Relaxed surfaces of ZrGa3Co4 (P4/mmm)

Miller indices refer to the conventional cell with roughly a = 4.2 Å, c = 5.9 Å. A slab's termination, or an adsorbate's site, needn't be the most stable one. Unless it was free, the lattice is the bulk crystal's, which may come from another functional.

A (112) slab (20 Co, 15 Ga and 5 Zr atoms), relaxed in r2SCAN:
40
Lattice="5.9459 0 0 0 8.3172 0 0 0 23.4572" pbc="T T F"
Ga 2.973 8.281 7.413
Ga 2.973 3.945 7.549
Zr 0 4.124 7.473
Ga 0 8.103 7.5
Co 1.405 1.88 7.58
Co 4.541 1.88 7.58
Co 1.732 6.175 7.767
Co 4.213 6.175 7.767
Ga 0 1.932 9.639
Zr 2.973 1.926 9.637
Ga 0 6.102 9.589
Co 1.498 8.101 9.591
Co 4.448 8.101 9.591
Co 1.437 4.074 9.676
Co 4.509 4.074 9.676
Ga 2.973 6.062 9.804
Ga 0 3.975 11.729
Ga 2.973 3.974 11.729
Co 1.449 5.964 11.682
Co 4.497 5.964 11.682
Zr 0 8.133 11.729
Ga 2.973 8.133 11.729
Co 1.449 1.986 11.775
Co 4.497 1.986 11.775
Ga 2.973 1.888 13.653
Co 1.437 3.875 13.781
Co 4.509 3.875 13.781
Ga 0 6.017 13.818
Zr 2.973 6.023 13.82
Ga 0 1.848 13.868
Co 1.498 8.166 13.866
Co 4.448 8.166 13.866
Co 1.732 1.774 15.69
Co 4.214 1.774 15.69
Ga 2.973 4.004 15.908
Co 1.405 6.069 15.877
Co 4.541 6.069 15.877
Zr 0 3.825 15.984
Ga 2.973 7.985 16.043
Ga 0 8.164 15.957

A (100) slab (12 Co, 9 Ga and 3 Zr atoms), relaxed in r2SCAN with the first 8 atoms held:
24
Lattice="4.2044 0 0 0 5.8157 0 0 0 25.5109" pbc="T T F"
Zr 0 0 11.704
Co 2.102 1.553 11.704
Ga 0 2.908 11.704
Co 2.102 4.263 11.704
Ga 2.102 0 13.807
Co 0 1.553 13.807
Ga 2.102 2.908 13.807
Co 0 4.263 13.807
Ga 0 2.908 7.323
Zr 0 0 7.406
Co 2.102 1.629 7.684
Co 2.102 4.187 7.685
Ga 2.102 0 9.564
Co 0 1.518 9.553
Co 0 4.297 9.553
Ga 2.102 2.908 9.704
Zr 0 0 15.917
Co 2.102 1.556 15.862
Co 2.102 4.259 15.862
Ga 0 2.908 15.983
Ga 2.102 0 17.954
Co 0 1.502 18.068
Ga 2.102 2.908 18.122
Co 0 4.314 18.068

A (223) slab (36 Co, 27 Ga and 9 Zr atoms), relaxed in r2SCAN with the first 26 atoms held:
72
Lattice="5.9459 0 0 2.9729 14.6573 0 0 0 25.6164" pbc="T T F"
Ga 2.973 6.923 11.039
Ga 5.946 6.923 11.039
Co 1.486 4.943 11.394
Co 4.459 4.943 11.394
Zr 2.973 2.806 11.629
Ga 5.946 2.806 11.629
Co 1.486 0.669 11.863
Co 4.459 0.669 11.863
Ga 2.973 13.347 12.218
Ga 5.946 13.347 12.218
Co 4.459 11.367 12.574
Co 7.432 11.367 12.574
Ga 2.973 9.23 12.808
Zr 5.946 9.23 12.808
Co 1.486 7.093 13.043
Co 4.459 7.093 13.043
Ga 2.973 5.114 13.398
Ga 5.946 5.114 13.398
Co 1.486 3.134 13.753
Co 4.459 3.134 13.753
Ga 2.973 0.997 13.988
Zr 5.946 0.997 13.988
Co 4.459 13.517 14.222
Co 7.432 13.517 14.222
Ga 2.973 11.538 14.578
Ga 5.946 11.538 14.578
Ga 5.946 2.155 7.644
Co 1.291 0.143 8.006
Co 4.655 0.143 8.006
Zr 5.946 12.793 8.016
Ga 2.973 12.63 8.067
Co 4.539 10.616 8.424
Co 7.353 10.616 8.424
Ga 2.973 8.72 8.534
Ga 5.946 8.558 8.6
Co 1.647 6.732 9.113
Co 4.299 6.732 9.113
Ga 2.973 4.543 9.226
Zr 5.946 4.645 9.16
Co 1.456 2.499 9.548
Co 4.49 2.499 9.548
Ga 2.973 0.531 9.746
Ga 5.946 0.459 9.997
Co 4.508 13.141 10.19
Co 7.384 13.141 10.19
Zr 2.973 11.016 10.451
Ga 5.946 11.022 10.466
Co 4.455 8.911 10.7
Co 7.437 8.911 10.7
Co 4.458 9.545 14.922
Co 7.434 9.545 14.922
Zr 2.973 7.431 15.174
Ga 5.946 7.425 15.163
Co 1.442 5.31 15.433
Co 4.504 5.31 15.433
Ga 2.973 3.278 15.628
Ga 5.946 3.327 15.746
Co 1.534 1.275 16.073
Co 4.412 1.275 16.073
Ga 2.973 13.892 16.427
Co 4.32 11.719 16.502
Co 7.572 11.719 16.502
Zr 5.946 13.838 16.479
Ga 5.946 9.848 17.013
Ga 2.973 9.715 17.07
Co 4.541 7.777 17.214
Co 7.351 7.777 17.214
Ga 2.973 5.731 17.542
Co 1.744 3.502 17.621
Co 4.202 3.502 17.621
Zr 5.946 5.546 17.615
Ga 5.946 1.757 17.896

A (101) slab (32 Co, 24 Ga and 8 Zr atoms), relaxed in r2SCAN:
64
Lattice="7.1763 0 0 0 8.4087 0 0 0 28.629" pbc="T T F"
Ga 2.194 0.011 7.641
Ga 5.927 6.363 7.695
Ga 6.573 2.053 7.781
Co 0.159 4.254 8.401
Co 3.525 6.365 8.443
Co 0.042 8.315 8.547
Zr 4.718 4.067 9.031
Zr 4.689 0.159 9.074
Co 1.354 2.079 9.335
Ga 1.189 6.284 9.258
Co 2.277 4.19 9.975
Co 2.234 0.007 10.106
Co 5.903 6.31 10.135
Co 6.002 2.104 10.223
Ga 3.484 2.114 10.897
Ga 7.073 4.223 10.851
Ga 3.504 6.311 10.909
Ga 7.047 8.388 10.921
Co 1.005 2.102 11.701
Co 4.73 4.205 11.721
Co 4.706 0.017 11.775
Co 0.964 6.306 11.759
Ga 5.823 2.104 12.647
Zr 2.25 4.211 12.602
Ga 5.813 6.309 12.613
Zr 2.245 0 12.654
Co 6.926 4.203 13.368
Co 6.914 8.407 13.406
Co 3.508 2.109 13.537
Co 3.504 6.309 13.52
Ga 4.603 0.005 14.337
Ga 1.023 2.104 14.31
Ga 4.611 4.209 14.294
Ga 1.015 6.309 14.32
Co 5.71 2.105 15.111
Co 5.706 6.313 15.094
Co 2.301 4.203 15.224
Co 2.288 8.407 15.262
Zr 6.964 0.007 16.029
Ga 3.401 2.105 16.018
Zr 6.97 4.205 15.976
Ga 3.391 6.308 15.984
Co 4.485 0.001 16.91
Co 1.074 2.102 16.871
Co 4.508 4.221 16.855
Co 1.033 6.307 16.929
Ga 5.71 2.107 17.721
Ga 2.167 4.183 17.709
Ga 5.73 6.319 17.733
Ga 2.141 0.019 17.779
Co 3.212 6.308 18.408
Co 3.312 2.106 18.495
Co 6.98 4.211 18.524
Co 6.938 8.394 18.655
Co 0.684 6.283 19.295
Ga 0.849 2.08 19.372
Zr 4.526 4.363 19.556
Zr 4.497 8.271 19.599
Co 1.996 4.111 20.083
Co 1.878 0.05 20.23
Co 5.69 2.16 20.187
Ga 2.642 6.257 20.849
Ga 3.287 2.159 20.935
Ga 7.02 4.216 20.99

A (214) slab (36 Co, 27 Ga and 9 Zr atoms, net moment 0.2 μB), relaxed in r2SCAN with the first 30 atoms held:
72
Lattice="9.4013 0 0 3.7605 9.5073 0 0 0 24.9336" pbc="T T F"
Ga 4.701 0.161 10.454
Ga 6.581 4.915 10.454
Co 7.521 7.231 10.533
Zr 7.521 0.905 11.029
Co 8.461 3.342 10.951
Ga 9.401 5.658 11.029
Co 10.341 7.974 11.108
Co 1.88 4.086 11.526
Ga 0.94 1.648 11.604
Ga 2.82 6.402 11.604
Co 3.761 8.718 11.683
Co 4.701 4.83 12.101
Zr 3.761 2.392 12.179
Ga 5.641 7.146 12.179
Co 6.581 9.462 12.258
Co 7.521 5.573 12.676
Co 5.641 0.698 12.833
Ga 6.581 3.136 12.754
Ga 8.461 7.889 12.754
Zr 9.401 3.88 13.329
Co 10.341 6.317 13.251
Ga 11.282 8.633 13.329
Co 8.461 1.442 13.408
Co 3.761 7.061 13.826
Ga 2.82 4.623 13.905
Ga 4.701 9.377 13.905
Co 1.88 2.186 13.983
Co 6.581 7.805 14.401
Ga 3.761 0.613 14.48
Zr 5.641 5.367 14.48
Ga 1.965 1.277 7.573
Zr 3.774 6.054 7.579
Co 4.834 8.499 7.664
Co 3.026 3.508 7.858
Ga 4.796 1.845 8.032
Ga 6.605 6.716 8.113
Co 7.518 9.091 8.186
Co 5.59 4.284 8.281
Ga 7.496 2.662 8.611
Zr 9.424 7.388 8.63
Co 6.557 0.349 8.741
Co 8.295 5.009 8.856
Co 9.376 1.132 9.165
Ga 10.265 3.511 9.154
Ga 12.201 8.242 9.222
Co 11.328 5.744 9.344
Co 2.784 1.917 9.856
Co 4.67 6.51 9.912
Zr 5.639 8.964 9.917
Ga 3.783 4.231 9.964
Co 5.631 2.601 10.394
Co 4.714 2.944 14.526
Ga 6.607 1.289 14.913
Ga 8.445 6.12 15.003
Co 9.347 8.494 14.964
Co 7.502 3.628 15.085
Co 12.3 9.32 15.602
Co 10.425 4.425 15.73
Zr 11.325 6.841 15.709
Ga 9.409 2.123 15.769
Co 1.81 0.475 16.033
Co 3.794 5.063 16.23
Ga 4.71 7.59 16.235
Ga 2.844 2.781 16.287
Co 4.9 1.321 16.582
Co 6.554 5.983 16.736
Ga 5.642 3.655 16.928
Zr 7.462 8.421 16.883
Co 7.318 1.898 17.081
Ga 8.418 4.416 17.249
Co 9.279 6.732 17.231
Ga 10.297 9.035 17.269

A (113) slab (28 Co, 21 Ga and 7 Zr atoms, net moment 1.6 μB), relaxed in r2SCAN with the first 20 atoms held:
56
Lattice="5.9459 0 0 2.9729 10.6474 0 0 0 25.8778" pbc="T T F"
Ga 2.973 7.255 11.07
Ga 5.946 7.255 11.07
Co 4.459 9.24 11.393
Co 7.432 9.24 11.393
Zr 2.973 0.686 11.882
Ga 5.946 0.686 11.882
Co 1.486 2.78 12.372
Co 4.459 2.78 12.372
Ga 2.973 4.765 12.694
Ga 5.946 4.765 12.694
Co 4.459 6.75 13.017
Co 7.432 6.75 13.017
Zr 2.973 8.844 13.506
Ga 5.946 8.844 13.506
Co 1.486 0.29 13.995
Co 4.459 0.29 13.995
Ga 2.973 2.275 14.318
Ga 5.946 2.275 14.318
Co 1.486 4.26 14.641
Co 4.459 4.26 14.641
Co 4.346 10.043 7.653
Co 7.545 10.043 7.653
Ga 5.946 1.542 7.765
Ga 2.973 1.61 7.785
Co 1.495 3.542 8.208
Co 4.451 3.542 8.208
Zr 2.973 5.713 8.494
Ga 5.946 5.615 8.56
Co 4.614 7.774 9.057
Co 7.278 7.774 9.057
Ga 5.946 9.775 9.464
Ga 2.973 9.612 9.55
Co 1.474 1.05 9.797
Co 4.472 1.05 9.797
Ga 2.973 3.183 10.225
Zr 5.946 3.169 10.246
Co 1.524 5.29 10.675
Co 4.422 5.29 10.675
Ga 2.973 6.35 15.146
Zr 5.946 6.372 15.131
Co 4.458 8.452 15.575
Co 7.434 8.452 15.575
Ga 2.973 10.425 15.926
Ga 5.946 10.438 15.876
Co 1.437 1.805 16.272
Co 4.509 1.805 16.272
Ga 5.946 3.973 16.766
Zr 2.973 3.857 16.882
Co 4.449 6.054 17.167
Co 7.443 6.054 17.167
Ga 5.946 7.968 17.65
Ga 2.973 7.963 17.669
Co 4.477 9.963 17.773
Co 7.415 9.963 17.773
Ga 2.973 1.223 18.25
Zr 5.946 1.45 18.323

A (113) slab (28 Co, 21 Ga and 7 Zr atoms, net moment 0.9 μB), relaxed in r2SCAN with the first 18 atoms held:
56
Lattice="5.9459 0 0 2.9729 10.6474 0 0 0 26.3669" pbc="T T F"
Zr 2.973 0.686 11.56
Ga 5.946 0.686 11.56
Co 1.486 2.78 12.049
Co 4.459 2.78 12.049
Ga 2.973 4.765 12.372
Ga 5.946 4.765 12.372
Co 4.459 6.75 12.694
Co 7.432 6.75 12.694
Zr 2.973 8.844 13.183
Ga 5.946 8.844 13.183
Co 1.486 0.29 13.673
Co 4.459 0.29 13.673
Ga 2.973 2.275 13.995
Ga 5.946 2.275 13.995
Co 1.486 4.26 14.318
Co 4.459 4.26 14.318
Ga 2.973 6.353 14.807
Zr 5.946 6.353 14.807
Ga 5.946 1.66 7.609
Co 1.457 3.609 7.966
Co 4.489 3.609 7.966
Zr 2.973 5.773 8.231
Ga 5.946 5.67 8.296
Co 4.622 7.725 8.933
Co 7.269 7.725 8.933
Ga 2.973 9.638 9.033
Ga 5.946 9.786 9.016
Co 1.451 1.019 9.447
Co 4.495 1.019 9.447
Ga 2.973 3.1 9.86
Zr 5.946 3.168 9.967
Co 1.538 5.279 10.39
Co 4.408 5.279 10.39
Ga 2.973 7.273 10.727
Ga 5.946 7.224 10.85
Co 4.463 9.256 11.082
Co 7.429 9.256 11.082
Co 4.479 8.446 15.276
Co 7.413 8.446 15.276
Ga 5.946 10.468 15.516
Ga 2.973 10.418 15.632
Co 1.447 1.761 15.976
Co 4.498 1.761 15.976
Ga 5.946 3.796 16.374
Zr 2.973 3.898 16.443
Co 4.419 6.01 16.923
Co 7.473 6.01 16.923
Ga 2.973 8.018 17.308
Ga 5.946 7.91 17.374
Co 4.601 9.957 17.421
Co 7.29 9.957 17.421
Ga 2.973 1.322 18.052
Zr 5.946 1.27 18.153
Co 1.56 3.37 18.437
Co 4.386 3.37 18.437
Ga 5.946 5.214 18.626

A (111) slab (32 Co, 24 Ga and 8 Zr atoms), relaxed in r2SCAN:
64
Lattice="5.9459 0 0 0 13.0631 0 0 0 25.5885" pbc="T T F"
Ga 0 2.52 7.645
Ga 0 8.857 7.766
Co 1.297 0.633 8.39
Co 4.649 0.633 8.39
Co 1.773 7.256 8.383
Co 4.173 7.256 8.383
Zr 2.973 11.636 8.65
Zr 0 5.259 8.655
Ga 0 11.541 8.716
Ga 2.973 5.073 8.786
Co 1.455 3.161 9.465
Co 4.491 3.161 9.465
Co 1.544 9.668 9.471
Co 4.402 9.668 9.471
Ga 2.973 1.277 10.04
Ga 0 7.732 10.196
Ga 0 1.275 10.332
Ga 2.973 7.819 10.341
Co 1.448 5.85 10.828
Co 4.498 5.85 10.828
Co 1.522 12.389 10.756
Co 4.424 12.389 10.756
Ga 0 3.847 11.425
Zr 0 10.35 11.435
Ga 2.973 10.381 11.449
Zr 2.973 3.828 11.479
Co 1.535 1.761 12.116
Co 4.41 1.761 12.116
Co 1.457 8.296 12.165
Co 4.489 8.296 12.165
Ga 0 6.414 12.836
Ga 2.973 6.415 12.812
Ga 0 12.946 12.776
Ga 2.973 12.946 12.752
Co 1.516 11.064 13.423
Co 4.43 11.064 13.423
Co 1.438 4.537 13.472
Co 4.508 4.537 13.472
Zr 0 2.469 14.109
Ga 0 8.98 14.139
Ga 2.973 2.45 14.163
Zr 2.973 9.01 14.153
Co 1.524 0.448 14.761
Co 4.421 0.448 14.761
Co 1.451 6.972 14.833
Co 4.495 6.972 14.833
Ga 0 11.542 15.247
Ga 2.973 5.023 15.257
Ga 2.973 11.629 15.392
Ga 0 5.021 15.549
Co 1.518 3.136 16.124
Co 4.428 3.136 16.124
Co 1.429 9.693 16.117
Co 4.517 9.693 16.117
Ga 0 1.224 16.803
Zr 2.973 1.038 16.933
Zr 0 7.725 16.939
Ga 2.973 7.82 16.872
Co 1.676 5.664 17.199
Co 4.27 5.664 17.199
Co 1.2 12.104 17.205
Co 4.746 12.104 17.205
Ga 2.973 10.504 17.822
Ga 2.973 3.777 17.943

A (223) slab (36 Co, 27 Ga and 9 Zr atoms, net moment 1.8 μB), relaxed in r2SCAN with the first 28 atoms held:
72
Lattice="5.9459 0 0 2.9729 14.6573 0 0 0 25.2611" pbc="T T F"
Co 1.486 7.093 10.683
Co 4.459 7.093 10.683
Ga 2.973 5.114 11.039
Ga 5.946 5.114 11.039
Co 1.486 3.134 11.394
Co 4.459 3.134 11.394
Ga 2.973 0.997 11.629
Zr 5.946 0.997 11.629
Co 4.459 13.517 11.863
Co 7.432 13.517 11.863
Ga 2.973 11.538 12.218
Ga 5.946 11.538 12.218
Co 4.459 9.558 12.574
Co 7.432 9.558 12.574
Zr 2.973 7.421 12.808
Ga 5.946 7.421 12.808
Co 1.486 5.284 13.043
Co 4.459 5.284 13.043
Ga 2.973 3.305 13.398
Ga 5.946 3.305 13.398
Co 1.486 1.325 13.753
Co 4.459 1.325 13.753
Ga 2.973 13.845 13.988
Zr 5.946 13.845 13.988
Co 4.459 11.708 14.222
Co 7.432 11.708 14.222
Ga 2.973 9.729 14.578
Ga 5.946 9.729 14.578
Ga 5.946 0.02 7.637
Ga 2.973 0.278 7.596
Zr 2.973 10.956 8.008
Co 4.618 12.991 8.037
Co 7.273 12.991 8.037
Ga 5.946 10.872 8.06
Co 4.393 8.808 8.401
Co 7.499 8.808 8.401
Ga 5.946 6.877 8.528
Ga 2.973 6.767 8.575
Zr 2.973 2.875 9.146
Co 1.375 4.934 9.139
Co 4.571 4.934 9.139
Ga 5.946 2.834 9.224
Co 1.479 0.714 9.492
Co 4.467 0.714 9.492
Ga 2.973 13.28 9.88
Ga 5.946 13.312 9.981
Co 4.422 11.3 10.198
Co 7.469 11.3 10.198
Zr 5.946 9.193 10.446
Ga 2.973 9.2 10.453
Co 4.461 7.739 14.919
Co 7.431 7.739 14.919
Ga 2.973 5.621 15.159
Zr 5.946 5.624 15.171
Co 1.534 3.499 15.415
Co 4.412 3.499 15.415
Ga 5.946 1.49 15.65
Ga 2.973 1.483 15.819
Co 4.458 14.16 16.078
Co 7.434 14.16 16.078
Zr 2.973 12.009 16.438
Ga 5.946 12.082 16.374
Co 4.601 9.912 16.502
Co 7.29 9.912 16.502
Ga 2.973 8.046 17.014
Ga 5.946 7.915 17.087
Co 1.553 5.986 17.201
Co 4.392 5.986 17.201
Ga 5.946 3.92 17.522
Co 1.311 1.696 17.646
Co 4.635 1.696 17.646
Zr 2.973 3.783 17.582

A (214) slab (36 Co, 27 Ga and 9 Zr atoms, net moment 0.5 μB), relaxed in r2SCAN with the first 28 atoms held:
72
Lattice="9.4013 0 0 3.7605 9.5073 0 0 0 25.5087" pbc="T T F"
Ga 4.701 0.161 11.029
Co 5.641 2.599 10.951
Ga 6.581 4.915 11.029
Co 7.521 7.231 11.108
Co 8.461 3.342 11.526
Zr 7.521 0.905 11.604
Ga 9.401 5.658 11.604
Co 10.341 7.974 11.683
Co 1.88 4.086 12.101
Ga 0.94 1.648 12.179
Ga 2.82 6.402 12.179
Co 3.761 8.718 12.258
Co 4.701 4.83 12.676
Zr 3.761 2.392 12.754
Ga 5.641 7.146 12.754
Co 6.581 9.462 12.833
Ga 6.581 3.136 13.329
Co 7.521 5.573 13.251
Ga 8.461 7.889 13.329
Co 5.641 0.698 13.408
Co 10.341 6.317 13.826
Zr 9.401 3.88 13.905
Ga 11.282 8.633 13.905
Co 8.461 1.442 13.983
Co 3.761 7.061 14.401
Ga 2.82 4.623 14.48
Ga 4.701 9.377 14.48
Co 1.88 2.186 14.558
Co 8.545 0.321 7.982
Ga 1.88 1.224 8.104
Zr 3.753 6.017 8.127
Co 4.769 8.425 8.256
Co 3.013 3.442 8.426
Ga 4.83 1.838 8.593
Ga 6.589 6.714 8.652
Co 7.51 9.116 8.748
Co 5.595 4.275 8.857
Ga 7.516 2.663 9.114
Zr 9.417 7.391 9.186
Co 6.594 0.33 9.262
Co 8.281 5.023 9.426
Ga 10.26 3.539 9.733
Co 9.422 1.191 9.847
Co 11.319 5.736 9.923
Ga 12.202 8.146 9.876
Co 2.77 1.911 10.413
Ga 3.778 4.224 10.528
Co 4.678 6.497 10.471
Zr 5.664 8.952 10.487
Co 6.581 7.822 15.019
Ga 3.734 0.616 15.068
Co 4.716 2.931 15.114
Zr 5.636 5.355 15.054
Co 9.351 8.532 15.534
Ga 8.449 6.171 15.554
Ga 6.669 1.347 15.671
Co 7.548 3.646 15.682
Co 12.334 9.286 16.144
Co 10.408 4.427 16.268
Zr 11.331 6.846 16.3
Ga 9.396 2.131 16.352
Co 1.759 0.454 16.589
Co 3.811 4.996 16.816
Ga 4.705 7.545 16.83
Ga 2.71 2.761 16.875
Co 4.743 1.361 17.161
Co 6.543 5.922 17.304
Ga 5.736 3.567 17.416
Zr 7.397 8.41 17.472
Ga 8.505 4.572 17.736
Co 9.285 6.842 17.793
Ga 10.206 9.119 17.79
